Relaxed structures from a DFT study of the Al-terminated θ-CuAl2(110) / 8.2 H atoms per nm² / Al2-terminated θ-CuAl2(110) junction

They can include metastable forms and reference structures, such as a clean host or a free molecule. Learned potentials proposed many of the starting structures, and made any amorphous part.

One of the parted halves (Al36Cu18H4), relaxed in r2SCAN with the first 21 atoms held:
58
Lattice="8.3567 0 0 -4.0468 7.3115 0 0 0 36" pbc="T T F"
Al 3.536 1.273 6.5
Al -0.599 3.71 6.5
Al 3.624 6.147 6.5
Cu 1.425 0.054 7.27
Cu -0.642 1.273 7.27
Cu 5.647 2.492 7.27
Cu 3.58 3.71 7.27
Cu 1.513 4.929 7.27
Cu -0.555 6.147 7.27
Al 5.603 0.054 8.041
Al 1.469 2.492 8.041
Al -2.666 4.929 8.041
Al 0 0 9.392
Al 2.85 0.109 9.392
Al 4.222 2.437 9.392
Al -1.285 2.546 9.392
Al 0.088 4.874 9.392
Al 2.937 4.983 9.392
Al 5.603 0.054 10.744
Al 1.469 2.492 10.744
Al -2.666 4.929 10.744
Cu 1.424 0.054 11.503
Cu -0.64 1.272 11.501
Cu 5.652 2.494 11.502
Cu 3.579 3.71 11.483
Cu 1.507 4.926 11.503
Cu -0.558 6.147 11.501
Al 3.539 1.279 12.24
Al 3.62 6.14 12.241
Al -0.599 3.71 12.273
Al 6.293 1.217 13.602
Al 0.779 1.336 13.6
Al 2.158 3.65 13.596
Al 4.998 3.768 13.596
Al -1.979 6.081 13.599
Al 0.863 6.198 13.605
Al 3.536 1.27 14.881
Al -0.601 3.709 14.936
Al 3.619 6.146 14.883
Cu 1.422 0.052 15.694
Cu -0.628 1.271 15.739
Cu 3.578 3.709 15.692
Cu -0.574 6.146 15.74
Cu 5.648 2.487 15.757
Cu 1.507 4.929 15.762
Al 5.601 0.053 16.286
Al 1.491 2.476 16.357
Al -2.694 4.939 16.359
Al 2.868 0.147 17.84
Al 4.181 2.403 17.801
Al -1.288 2.584 17.831
Al 0.082 4.832 17.834
Al 2.98 5.013 17.802
Al 4.288 7.273 17.842
H 1.422 0.055 18.839
H 7.571 1.258 18.846
H 3.577 3.707 18.835
H -0.424 6.159 18.846

One of the parted halves (Al30Cu18H), relaxed in r2SCAN with the first 27 atoms held:
49
Lattice="8.3567 0 0 -4.0468 7.3115 0 0 0 36" pbc="T T F"
Cu 1.424 0.059 24.318
Cu -0.643 1.278 24.318
Cu 5.646 2.496 24.318
Cu 3.579 3.715 24.318
Cu 1.512 4.933 24.318
Cu -0.555 6.152 24.318
Al 5.603 0.059 25.089
Al 1.468 2.496 25.089
Al -2.666 4.933 25.089
Al -0.001 0.005 26.44
Al 2.849 0.113 26.44
Al 4.222 2.442 26.44
Al -1.285 2.551 26.44
Al 0.087 4.879 26.44
Al 2.937 4.988 26.44
Al 5.603 0.059 27.792
Al 1.468 2.496 27.792
Al -2.666 4.933 27.792
Cu 1.424 0.059 28.562
Cu -0.643 1.278 28.562
Cu 5.646 2.496 28.562
Cu 3.579 3.715 28.562
Cu 1.512 4.933 28.562
Cu -0.555 6.152 28.562
Al 3.535 1.278 29.332
Al -0.599 3.715 29.332
Al 3.623 6.152 29.332
H 4.808 3.437 18.899
Al 5.589 0.02 19.659
Al 1.44 2.466 19.66
Al -2.664 4.938 19.671
Cu 1.407 0.037 20.122
Cu -0.665 1.253 20.13
Cu 5.622 2.466 20.077
Cu 3.563 3.68 20.077
Cu 1.5 4.903 20.131
Cu -0.567 6.126 20.122
Al -0.619 3.696 20.843
Al 3.616 6.126 20.843
Al 3.508 1.232 20.864
Al 6.275 1.239 22.23
Al 0.763 1.303 22.23
Al 2.175 3.655 22.23
Al 4.993 3.75 22.225
Al 0.853 6.176 22.23
Al -1.975 6.106 22.253
Al 3.535 1.277 23.576
Al -0.612 3.721 23.557
Al 3.634 6.144 23.557
